Relaxed crystal structures

Sr2YTaO6 (R-3), relaxed in r2SCAN:
{"group": "R-3", "cell": {"a": 5.882, "c": 14.181}, "sites": [["Ta", "3a", 0, 0, 0], ["Y", "3b", 0, 0, 0.5], ["Sr", "6c", 0, 0, 0.2458], ["O", "18f", 0.2285, 0.3093, 0.0805]]}

LiMgTaO4 (Cmcm), relaxed in r2SCAN:
{"group": "Cmcm", "cell": {"a": 5.802, "b": 8.85, "c": 6.294}, "sites": [["Mg", "4a", 0, 0, 0], ["Ta", "4c", 0, 0.3515, 0.25], ["Li", "4c", 0, 0.6657, 0.25], ["O", "8f", 0, 0.2319, 0.0119], ["O", "8g", 0.248, 0.4884, 0.25]]}
